Relaxed structures from a DFT study of P at the coincidence interface of Rh(111) with Ti-terminated TiN(111)

They can include metastable forms and reference structures, such as a clean host or a free molecule. Learned potentials proposed many of the starting structures, and made any amorphous part.

A periodic cell (N39PRh95Ti52), relaxed in r2SCAN with the first 42 atoms held:
187
Lattice="10.7495 0 0 -5.3747 9.3093 0 5.3747 -3.1031 22.6404" pbc="T T T"
N -0.007 6.211 18.443
N 8.236 -2.382 18.465
N 11.131 -1.672 18.489
N 14.062 -0.972 18.465
N 6.213 -0.243 18.474
N 9.096 0.505 18.489
N 11.999 1.18 18.489
N 4.157 1.887 18.52
N 7.029 2.67 18.52
N 9.928 3.368 18.465
N 2.043 4.051 18.474
N 4.915 4.766 18.52
N 7.847 5.515 18.474
Ti 10.742 0.004 19.644
Ti 12.8 -2.107 19.669
Ti 4.987 -1.451 19.657
Ti 7.885 -0.723 19.669
Ti 2.906 0.68 19.663
Ti 5.868 1.402 19.665
Ti 8.7 2.19 19.663
Ti 11.541 2.843 19.669
Ti 3.639 3.527 19.665
Ti 6.594 4.395 19.665
Ti 9.505 5.058 19.657
Ti 1.61 5.716 19.657
Ti 4.495 6.453 19.663
Rh 3.951 -0.752 21.787
Rh 6.628 -0.761 21.791
Rh 9.431 -0.79 21.755
Rh 12.085 -0.733 21.755
Rh 8.003 1.464 21.804
Rh 10.709 1.537 21.755
Rh 2.626 1.647 21.804
Rh 9.418 3.81 21.787
Rh 1.387 3.95 21.791
Rh 8.087 6.134 21.791
Rh -0.007 6.211 21.763
Rh 5.473 6.212 21.804
Rh 2.733 6.264 21.787
Rh 5.28 1.582 21.918
Rh 6.732 3.795 21.918
Rh 4.089 3.946 21.918
Rh -0.006 1.567 1.423
Rh 2.688 1.584 1.408
Rh 5.412 1.577 1.404
Rh 8.085 1.557 1.41
Rh -1.369 3.898 1.449
Rh 1.32 3.883 1.44
Rh 4.037 3.89 1.407
Rh 6.726 3.92 1.406
Rh 2.728 6.201 1.447
Rh 5.406 6.247 1.41
Rh -2.67 6.274 1.439
Rh 1.401 8.536 1.439
Rh 4.071 8.546 1.424
Rh -4.008 8.588 1.429
Rh -1.306 8.598 1.443
Rh 0.016 6.232 1.482
Rh 1.376 0.823 3.608
Rh 4.069 0.83 3.613
Rh 6.752 0.814 3.613
Rh 9.434 0.813 3.615
Rh 0.014 3.14 3.623
Rh 2.718 3.143 3.612
Rh 5.406 3.143 3.608
Rh 8.077 3.138 3.618
Rh -1.324 5.472 3.629
Rh 1.377 5.46 3.626
Rh 4.074 5.459 3.614
Rh 6.749 5.472 3.614
Rh -2.652 7.816 3.618
Rh 0.041 7.806 3.627
Rh 2.732 7.788 3.618
Rh 5.42 7.801 3.609
Rh 2.736 0.053 5.81
Rh 5.434 0.055 5.806
Rh 8.128 0.059 5.8
Rh 10.805 0.06 5.808
Rh 1.387 2.364 5.796
Rh 4.074 2.37 5.808
Rh 6.763 2.385 5.805
Rh 9.451 2.389 5.811
Rh 0.039 4.706 5.796
Rh 2.731 4.692 5.797
Rh 5.408 4.706 5.81
Rh 8.091 4.72 5.806
Rh -1.311 7.048 5.786
Rh 1.404 7.035 5.788
Rh 4.093 7.041 5.783
Rh 6.756 7.045 5.808
Rh 4.132 -0.696 7.996
Rh 6.822 -0.684 7.973
Rh 9.488 -0.714 7.995
Rh 12.163 -0.699 8.017
Rh 2.753 1.607 8.009
Rh 5.449 1.62 8.003
Rh 8.117 1.641 8.007
Rh 10.788 1.629 8.016
Rh 1.375 3.919 8.011
Rh 4.092 3.903 8.001
Rh 6.753 3.951 8.002
Rh 9.415 3.968 7.991
Rh 0.051 6.287 7.958
Rh 2.773 6.25 7.98
Rh 5.427 6.253 8.008
Rh 8.105 6.299 7.987
P 1.43 5.499 9.748
Rh -1.257 5.604 10.201
Rh 0.231 7.789 10.19
Rh 2.859 7.788 10.22
Rh 2.812 -1.394 10.276
Rh 4.168 0.834 10.281
Rh 9.494 0.838 10.3
Rh 1.381 0.868 10.304
Rh 6.869 0.85 10.277
Rh 2.687 3.141 10.278
Rh -0.008 3.247 10.279
Rh 5.434 3.163 10.309
Rh 8.108 3.269 10.28
Rh 4.036 5.431 10.252
Rh 6.779 5.565 10.281
Rh 5.493 7.838 10.305
Ti 1.637 5.725 12.2
Ti 4.852 -1.437 12.405
Ti 7.777 -0.692 12.393
Ti 10.724 -0.019 12.415
Ti 2.844 0.709 12.396
Ti 5.731 1.444 12.41
Ti 8.653 2.097 12.391
Ti 0.842 2.812 12.424
Ti 3.739 3.596 12.414
Ti 6.591 4.257 12.409
Ti 9.46 4.899 12.422
Ti 4.536 6.469 12.39
Ti 7.396 7.123 12.4
N 0.412 4.521 13.522
N 3.269 5.26 13.542
N 1.189 7.384 13.519
N 9.453 -1.186 13.558
N 12.375 -0.507 13.573
N 4.511 0.226 13.586
N 7.402 0.96 13.599
N 10.325 1.659 13.579
N 2.488 2.376 13.594
N 5.352 3.095 13.621
N 8.232 3.78 13.609
N 6.156 5.944 13.589
N 9.056 6.628 13.556
Ti -0.017 6.184 14.731
Ti 2.851 6.914 14.739
Ti 11.125 -1.685 14.791
Ti 3.279 -0.975 14.782
Ti 6.17 -0.242 14.773
Ti 9.07 0.476 14.787
Ti 11.98 1.175 14.799
Ti 4.117 1.895 14.789
Ti 7.005 2.621 14.79
Ti 9.904 3.321 14.783
Ti 2.049 4.06 14.754
Ti 4.934 4.766 14.788
Ti 7.821 5.475 14.784
N 12.79 -2.16 16.028
N 4.943 -1.445 16.012
N 7.832 -0.719 16.019
N 10.73 -0.005 16.031
N 2.883 0.702 16.037
N 5.773 1.425 16.046
N 8.67 2.149 16.039
N 11.572 2.861 16.023
N 3.701 3.576 16.04
N 6.587 4.294 16.046
N 9.495 5.007 16.016
N 1.634 5.726 16.001
N 4.511 6.443 16.026
Ti 6.597 -1.905 17.264
Ti 9.484 -1.187 17.265
Ti 12.39 -0.491 17.267
Ti 4.544 0.231 17.288
Ti 7.441 0.964 17.286
Ti 10.335 1.676 17.269
Ti 2.471 2.376 17.284
Ti 5.362 3.104 17.316
Ti 8.259 3.831 17.287
Ti 0.411 4.537 17.269
Ti 3.284 5.251 17.277
Ti 6.174 5.973 17.287
Ti 9.084 6.674 17.274

A periodic cell (N39PRh95Ti52), relaxed in r2SCAN with the first 42 atoms held:
187
Lattice="10.7495 0 0 -5.3747 9.3093 0 5.3747 -3.1031 22.6404" pbc="T T T"
N -0.007 6.211 18.443
N 8.236 -2.382 18.465
N 11.131 -1.672 18.489
N 14.062 -0.972 18.465
N 6.213 -0.243 18.474
N 9.096 0.505 18.489
N 11.999 1.18 18.489
N 4.157 1.887 18.52
N 7.029 2.67 18.52
N 9.928 3.368 18.465
N 2.043 4.051 18.474
N 4.915 4.766 18.52
N 7.847 5.515 18.474
Ti 10.742 0.004 19.644
Ti 12.8 -2.107 19.669
Ti 4.987 -1.451 19.657
Ti 7.885 -0.723 19.669
Ti 2.906 0.68 19.663
Ti 5.868 1.402 19.665
Ti 8.7 2.19 19.663
Ti 11.541 2.843 19.669
Ti 3.639 3.527 19.665
Ti 6.594 4.395 19.665
Ti 9.505 5.058 19.657
Ti 1.61 5.716 19.657
Ti 4.495 6.453 19.663
Rh 3.951 -0.752 21.787
Rh 6.628 -0.761 21.791
Rh 9.431 -0.79 21.755
Rh 12.085 -0.733 21.755
Rh 8.003 1.464 21.804
Rh 10.709 1.537 21.755
Rh 2.626 1.647 21.804
Rh 9.418 3.81 21.787
Rh 1.387 3.95 21.791
Rh 8.087 6.134 21.791
Rh -0.007 6.211 21.763
Rh 5.473 6.212 21.804
Rh 2.733 6.264 21.787
Rh 5.28 1.582 21.918
Rh 6.732 3.795 21.918
Rh 4.089 3.946 21.918
Rh -0.025 1.549 1.423
Rh 8.065 1.542 1.409
Rh 2.663 1.566 1.414
Rh 5.39 1.56 1.406
Rh -1.387 3.883 1.446
Rh 1.3 3.866 1.438
Rh 4.018 3.872 1.405
Rh 6.706 3.904 1.405
Rh 2.708 6.184 1.45
Rh 5.385 6.229 1.411
Rh -2.69 6.259 1.439
Rh 1.381 8.52 1.439
Rh 4.051 8.528 1.425
Rh -4.032 8.565 1.427
Rh -1.33 8.578 1.448
Rh -0.003 6.215 1.483
Rh 1.345 0.79 3.613
Rh 4.036 0.799 3.618
Rh 6.718 0.789 3.608
Rh 9.401 0.783 3.612
Rh -0.016 3.111 3.62
Rh 2.683 3.112 3.604
Rh 5.371 3.117 3.605
Rh 8.045 3.114 3.613
Rh -1.356 5.444 3.631
Rh 1.345 5.436 3.632
Rh 4.037 5.432 3.618
Rh 6.714 5.443 3.616
Rh -2.685 7.78 3.624
Rh 0.006 7.776 3.63
Rh 2.698 7.76 3.621
Rh 5.379 7.764 3.617
Rh 2.689 0.008 5.811
Rh 5.378 0.027 5.792
Rh 8.079 0.026 5.79
Rh 10.751 0.013 5.794
Rh 1.34 2.321 5.795
Rh 4.024 2.34 5.802
Rh 9.404 2.348 5.804
Rh 6.716 2.355 5.801
Rh -0.003 4.663 5.799
Rh 2.684 4.654 5.806
Rh 5.358 4.67 5.812
Rh 8.049 4.682 5.808
Rh -1.34 7.002 5.806
Rh 1.358 6.998 5.804
Rh 4.027 6.993 5.812
Rh 6.704 7.002 5.816
Rh 6.722 -0.688 7.931
Rh 4.083 -0.756 8.002
Rh 9.391 -0.768 8.023
Rh 12.101 -0.749 8.007
Rh 2.708 1.539 8.008
Rh 5.379 1.587 7.993
Rh 8.057 1.618 7.996
Rh 10.726 1.551 8
Rh 1.338 3.822 7.953
Rh 4.018 3.869 8.004
Rh 6.692 3.917 8.004
Rh 9.378 3.936 7.996
Rh 0.016 6.221 7.968
Rh 5.362 6.2 8.015
Rh 8.046 6.256 7.992
Rh 2.663 6.207 8.056
P 2.971 7.609 9.973
Rh 6.799 0.885 10.245
Rh 1.256 5.207 10.153
Rh -1.317 5.635 10.187
Rh 4.181 0.71 10.272
Rh 9.372 0.725 10.3
Rh 1.287 0.779 10.286
Rh 2.665 2.993 10.272
Rh -0.129 3.051 10.254
Rh 5.378 3.12 10.312
Rh 8.048 3.252 10.271
Rh 3.939 5.396 10.31
Rh 6.708 5.523 10.279
Rh 0.581 7.672 10.262
Rh 5.381 7.768 10.331
Rh -2.65 7.877 10.251
Ti 7.801 -0.663 12.345
Ti 4.865 -1.399 12.365
Ti 10.745 0.006 12.42
Ti 2.849 0.732 12.369
Ti 5.735 1.454 12.41
Ti 8.673 2.116 12.382
Ti 0.868 2.87 12.394
Ti 3.746 3.601 12.412
Ti 6.607 4.259 12.409
Ti 9.507 4.926 12.393
Ti 1.7 5.793 12.39
Ti 4.576 6.46 12.432
Ti 7.418 7.124 12.404
N 0.441 4.555 13.539
N -1.67 6.649 13.543
N 1.203 7.429 13.541
N 9.478 -1.171 13.552
N 12.39 -0.496 13.565
N 4.517 0.241 13.579
N 7.421 0.959 13.568
N 10.349 1.683 13.562
N 2.496 2.39 13.593
N 5.365 3.103 13.616
N 8.259 3.8 13.59
N 3.309 5.263 13.59
N 6.181 5.945 13.601
Ti -0.013 6.216 14.738
Ti 11.14 -1.672 14.789
Ti 3.289 -0.959 14.77
Ti 6.191 -0.238 14.755
Ti 9.082 0.482 14.773
Ti 11.994 1.189 14.786
Ti 4.13 1.903 14.785
Ti 7.022 2.621 14.78
Ti 9.923 3.338 14.774
Ti 2.067 4.065 14.773
Ti 4.947 4.765 14.795
Ti 7.84 5.479 14.779
Ti 2.88 6.942 14.765
N 12.801 -2.153 16.023
N 4.95 -1.431 16.012
N 7.841 -0.704 16.016
N 10.739 0.004 16.026
N 2.89 0.708 16.033
N 5.782 1.433 16.042
N 8.681 2.156 16.03
N 11.578 2.866 16.023
N 3.713 3.578 16.046
N 6.604 4.294 16.044
N 9.507 5.016 16.013
N 1.644 5.738 16.011
N 4.526 6.451 16.032
Ti 6.601 -1.901 17.271
Ti 9.491 -1.181 17.267
Ti 12.396 -0.487 17.267
Ti 4.548 0.235 17.285
Ti 7.444 0.969 17.282
Ti 10.339 1.68 17.265
Ti 2.476 2.377 17.282
Ti 5.368 3.106 17.316
Ti 8.263 3.832 17.285
Ti 0.413 4.542 17.273
Ti 3.29 5.254 17.288
Ti 6.18 5.978 17.284
Ti 9.085 6.678 17.274

A periodic cell (N39PRh95Ti52), relaxed in r2SCAN with the first 42 atoms held:
187
Lattice="10.7495 0 0 -5.3747 9.3093 0 5.3747 -3.1031 22.6404" pbc="T T T"
N -0.007 6.211 18.443
N 8.236 -2.382 18.465
N 11.131 -1.672 18.489
N 14.062 -0.972 18.465
N 6.213 -0.243 18.474
N 9.096 0.505 18.489
N 11.999 1.18 18.489
N 4.157 1.887 18.52
N 7.029 2.67 18.52
N 9.928 3.368 18.465
N 2.043 4.051 18.474
N 4.915 4.766 18.52
N 7.847 5.515 18.474
Ti 10.742 0.004 19.644
Ti 12.8 -2.107 19.669
Ti 4.987 -1.451 19.657
Ti 7.885 -0.723 19.669
Ti 2.906 0.68 19.663
Ti 5.868 1.402 19.665
Ti 8.7 2.19 19.663
Ti 11.541 2.843 19.669
Ti 3.639 3.527 19.665
Ti 6.594 4.395 19.665
Ti 9.505 5.058 19.657
Ti 1.61 5.716 19.657
Ti 4.495 6.453 19.663
Rh 3.951 -0.752 21.787
Rh 6.628 -0.761 21.791
Rh 9.431 -0.79 21.755
Rh 12.085 -0.733 21.755
Rh 8.003 1.464 21.804
Rh 10.709 1.537 21.755
Rh 2.626 1.647 21.804
Rh 9.418 3.81 21.787
Rh 1.387 3.95 21.791
Rh 8.087 6.134 21.791
Rh -0.007 6.211 21.763
Rh 5.473 6.212 21.804
Rh 2.733 6.264 21.787
Rh 5.28 1.582 21.918
Rh 6.732 3.795 21.918
Rh 4.089 3.946 21.918
Rh -0.037 1.542 1.424
Rh 8.055 1.535 1.412
Rh 2.654 1.557 1.41
Rh 5.378 1.553 1.412
Rh -1.398 3.876 1.445
Rh 1.29 3.858 1.438
Rh 4.006 3.864 1.406
Rh 6.696 3.898 1.409
Rh 2.697 6.175 1.447
Rh 5.374 6.224 1.412
Rh -2.701 6.254 1.441
Rh 1.369 8.512 1.44
Rh 4.039 8.521 1.424
Rh -4.043 8.562 1.426
Rh -1.343 8.572 1.447
Rh -0.014 6.208 1.482
Rh 1.322 0.782 3.617
Rh 4.016 0.788 3.612
Rh 6.702 0.777 3.616
Rh 9.385 0.772 3.615
Rh -0.034 3.097 3.622
Rh 2.665 3.1 3.61
Rh 5.355 3.104 3.607
Rh 8.03 3.103 3.617
Rh -1.375 5.434 3.63
Rh 1.326 5.419 3.628
Rh 4.02 5.421 3.615
Rh 6.697 5.435 3.615
Rh 2.68 7.749 3.618
Rh -2.709 7.772 3.627
Rh -0.013 7.765 3.628
Rh 5.362 7.758 3.616
Rh 2.664 -0.004 5.811
Rh 5.366 0.006 5.8
Rh 8.047 0.009 5.793
Rh 10.73 -0.002 5.812
Rh 1.317 2.306 5.809
Rh 4.009 2.314 5.8
Rh 6.695 2.34 5.805
Rh 9.38 2.33 5.812
Rh -0.034 4.645 5.799
Rh 2.659 4.631 5.801
Rh 5.337 4.651 5.802
Rh 8.021 4.67 5.808
Rh -1.373 6.993 5.8
Rh 1.328 6.977 5.796
Rh 4.001 6.979 5.798
Rh 6.677 6.992 5.813
Rh 4.055 -0.754 7.978
Rh 6.737 -0.77 7.974
Rh 9.364 -0.78 7.987
Rh 2.677 1.527 8.008
Rh 5.373 1.561 7.997
Rh 8.019 1.579 8.004
Rh 10.703 1.555 8.019
Rh 1.299 3.83 7.982
Rh 3.998 3.832 7.988
Rh 6.658 3.906 8.003
Rh 9.329 3.903 7.995
Rh 2.638 6.15 7.983
Rh -0.034 6.205 7.953
Rh 5.298 6.184 8.012
Rh 8.003 6.237 7.985
Rh 12.044 -0.78 8.095
P 5.389 7.803 10.052
Rh 1.241 5.348 10.152
Rh -1.409 5.519 10.157
Rh 0.118 7.725 10.166
Rh 9.399 0.739 10.297
Rh 1.283 0.753 10.316
Rh 4.119 0.762 10.26
Rh 6.798 0.752 10.265
Rh 2.598 3.006 10.287
Rh -0.142 3.097 10.265
Rh 5.355 3.104 10.295
Rh 7.986 3.217 10.286
Rh 3.889 5.267 10.274
Rh 6.571 5.671 10.302
Rh 2.872 7.626 10.27
Rh -2.574 7.853 10.286
Ti 4.889 -1.388 12.408
Ti 7.818 -0.669 12.389
Ti 10.741 0.016 12.391
Ti 2.865 0.741 12.393
Ti 5.756 1.463 12.4
Ti 8.682 2.127 12.389
Ti 0.869 2.877 12.397
Ti 3.756 3.597 12.411
Ti 6.614 4.266 12.401
Ti 9.53 4.926 12.398
Ti 1.731 5.791 12.392
Ti 4.586 6.468 12.365
Ti 7.43 7.138 12.4
N 9.489 -1.171 13.542
N 0.453 4.555 13.546
N -1.666 6.656 13.541
N 1.211 7.429 13.545
N 12.395 -0.488 13.558
N 4.528 0.256 13.586
N 7.428 0.982 13.589
N 10.36 1.672 13.556
N 2.501 2.394 13.597
N 5.377 3.113 13.613
N 8.27 3.808 13.584
N 3.333 5.274 13.576
N 6.192 5.955 13.589
Ti 0.002 6.209 14.747
Ti 11.146 -1.672 14.774
Ti 3.294 -0.954 14.777
Ti 6.193 -0.222 14.773
Ti 9.093 0.496 14.781
Ti 12 1.192 14.785
Ti 4.141 1.912 14.786
Ti 7.029 2.641 14.786
Ti 9.934 3.343 14.777
Ti 2.078 4.066 14.772
Ti 4.954 4.783 14.779
Ti 7.849 5.483 14.771
Ti 2.893 6.944 14.763
N 12.803 -2.15 16.02
N 4.954 -1.428 16.014
N 7.849 -0.701 16.02
N 10.745 0.003 16.022
N 2.894 0.713 16.034
N 5.788 1.442 16.045
N 8.686 2.16 16.03
N 11.585 2.869 16.022
N 3.721 3.585 16.044
N 6.607 4.303 16.044
N 9.508 5.017 16.012
N 1.652 5.74 16.011
N 4.535 6.454 16.027
Ti 6.603 -1.898 17.272
Ti 9.493 -1.181 17.264
Ti 12.395 -0.486 17.266
Ti 4.549 0.236 17.286
Ti 7.448 0.971 17.283
Ti 10.342 1.681 17.266
Ti 2.478 2.377 17.283
Ti 5.369 3.11 17.315
Ti 8.267 3.834 17.285
Ti 0.416 4.542 17.273
Ti 3.292 5.255 17.285
Ti 6.183 5.979 17.282
Ti 9.087 6.681 17.273

A periodic cell (N39PRh95Ti52), relaxed in r2SCAN with the first 42 atoms held:
187
Lattice="10.7495 0 0 -5.3747 9.3093 0 5.3747 -3.1031 22.6404" pbc="T T T"
N -0.007 6.211 18.443
N 8.236 -2.382 18.465
N 11.131 -1.672 18.489
N 14.062 -0.972 18.465
N 6.213 -0.243 18.474
N 9.096 0.505 18.489
N 11.999 1.18 18.489
N 4.157 1.887 18.52
N 7.029 2.67 18.52
N 9.928 3.368 18.465
N 2.043 4.051 18.474
N 4.915 4.766 18.52
N 7.847 5.515 18.474
Ti 10.742 0.004 19.644
Ti 12.8 -2.107 19.669
Ti 4.987 -1.451 19.657
Ti 7.885 -0.723 19.669
Ti 2.906 0.68 19.663
Ti 5.868 1.402 19.665
Ti 8.7 2.19 19.663
Ti 11.541 2.843 19.669
Ti 3.639 3.527 19.665
Ti 6.594 4.395 19.665
Ti 9.505 5.058 19.657
Ti 1.61 5.716 19.657
Ti 4.495 6.453 19.663
Rh 3.951 -0.752 21.787
Rh 6.628 -0.761 21.791
Rh 9.431 -0.79 21.755
Rh 12.085 -0.733 21.755
Rh 8.003 1.464 21.804
Rh 10.709 1.537 21.755
Rh 2.626 1.647 21.804
Rh 9.418 3.81 21.787
Rh 1.387 3.95 21.791
Rh 8.087 6.134 21.791
Rh -0.007 6.211 21.763
Rh 5.473 6.212 21.804
Rh 2.733 6.264 21.787
Rh 5.28 1.582 21.918
Rh 6.732 3.795 21.918
Rh 4.089 3.946 21.918
Rh -0.044 1.543 1.42
Rh 8.049 1.536 1.406
Rh 2.647 1.56 1.412
Rh 5.374 1.556 1.408
Rh -1.406 3.875 1.448
Rh 1.285 3.859 1.44
Rh 4 3.866 1.408
Rh 6.688 3.9 1.407
Rh 2.692 6.176 1.448
Rh 5.368 6.224 1.412
Rh -2.707 6.255 1.439
Rh 1.364 8.515 1.439
Rh 4.033 8.523 1.423
Rh -4.051 8.564 1.425
Rh -1.35 8.575 1.445
Rh -0.018 6.211 1.481
Rh 1.311 0.786 3.614
Rh 4.007 0.792 3.613
Rh 6.693 0.78 3.609
Rh 9.371 0.775 3.613
Rh -0.049 3.1 3.617
Rh 2.655 3.103 3.616
Rh 5.341 3.106 3.611
Rh 8.016 3.109 3.61
Rh -1.385 5.439 3.628
Rh 1.317 5.421 3.63
Rh 4.009 5.423 3.619
Rh 6.683 5.439 3.613
Rh -2.717 7.778 3.616
Rh -0.019 7.767 3.622
Rh 2.672 7.75 3.621
Rh 5.35 7.763 3.615
Rh 2.653 0.006 5.799
Rh 5.357 0.011 5.794
Rh 8.039 0.011 5.802
Rh 10.71 0.007 5.812
Rh 1.292 2.318 5.8
Rh 3.994 2.316 5.809
Rh 6.68 2.334 5.805
Rh 9.354 2.336 5.807
Rh -0.049 4.642 5.799
Rh 2.645 4.632 5.807
Rh 5.325 4.653 5.809
Rh 8.004 4.663 5.801
Rh -1.385 6.985 5.781
Rh 1.317 6.975 5.792
Rh 3.992 6.981 5.81
Rh 6.668 6.998 5.805
Rh 4.039 -0.808 7.935
Rh -0.053 6.187 7.94
Rh 6.73 -0.786 7.96
Rh 9.373 -0.789 8.016
Rh 12.051 -0.763 8.012
Rh 2.646 1.524 8.028
Rh 5.339 1.532 8.045
Rh 7.997 1.575 8.015
Rh 10.666 1.565 8.003
Rh 1.28 3.837 7.988
Rh 3.98 3.858 7.997
Rh 6.651 3.899 7.995
Rh 9.309 3.914 7.997
Rh 2.637 6.151 7.993
Rh 5.313 6.194 8.014
Rh 7.981 6.238 7.968
P 4.053 0.985 9.974
Rh 0.093 7.733 10.129
Rh 1.212 5.368 10.171
Rh -1.451 5.633 10.183
Rh 2.83 -1.12 10.292
Rh 6.704 0.736 10.285
Rh 9.32 0.759 10.322
Rh 1.137 0.858 10.288
Rh 2.619 2.988 10.302
Rh -0.185 3.136 10.263
Rh 5.319 3.116 10.304
Rh 7.963 3.208 10.282
Rh 3.916 5.359 10.28
Rh 6.629 5.534 10.279
Rh 2.719 7.671 10.258
Rh 5.393 7.805 10.303
Ti 4.904 -1.442 12.398
Ti 7.85 -0.676 12.405
Ti 10.759 -0.002 12.419
Ti 2.856 0.745 12.361
Ti 5.781 1.471 12.402
Ti 8.699 2.124 12.395
Ti 0.867 2.868 12.394
Ti 3.762 3.621 12.429
Ti 6.623 4.266 12.413
Ti 9.534 4.923 12.389
Ti 1.738 5.784 12.404
Ti 4.589 6.473 12.386
Ti 7.438 7.112 12.364
N 12.408 -0.489 13.547
N 4.536 0.247 13.518
N 0.457 4.551 13.55
N -1.658 6.649 13.543
N 1.226 7.425 13.547
N 9.497 -1.174 13.572
N 7.432 0.985 13.593
N 10.361 1.681 13.569
N 2.506 2.393 13.586
N 5.381 3.113 13.619
N 8.277 3.807 13.591
N 3.331 5.271 13.6
N 6.2 5.96 13.592
Ti 11.161 -1.667 14.782
Ti 3.3 -0.95 14.752
Ti 6.186 -0.223 14.759
Ti 9.1 0.497 14.796
Ti 12.006 1.194 14.782
Ti 4.142 1.904 14.774
Ti 7.032 2.643 14.793
Ti 9.936 3.345 14.781
Ti 2.079 4.055 14.777
Ti 4.962 4.782 14.792
Ti 7.858 5.494 14.769
Ti 0.002 6.208 14.751
Ti 2.894 6.941 14.779
N 12.812 -2.147 16.019
N 4.955 -1.429 16.008
N 7.845 -0.699 16.022
N 10.751 0.005 16.027
N 2.9 0.71 16.024
N 5.786 1.439 16.041
N 8.688 2.162 16.036
N 11.587 2.866 16.026
N 3.723 3.58 16.044
N 6.613 4.305 16.047
N 9.511 5.017 16.016
N 1.652 5.736 16.017
N 4.54 6.454 16.034
Ti 6.606 -1.896 17.274
Ti 9.496 -1.181 17.268
Ti 12.399 -0.486 17.263
Ti 4.551 0.235 17.283
Ti 7.447 0.97 17.282
Ti 10.344 1.682 17.267
Ti 2.481 2.376 17.283
Ti 5.369 3.106 17.315
Ti 8.267 3.836 17.287
Ti 0.418 4.543 17.274
Ti 3.293 5.254 17.288
Ti 6.184 5.976 17.285
Ti 9.089 6.681 17.271
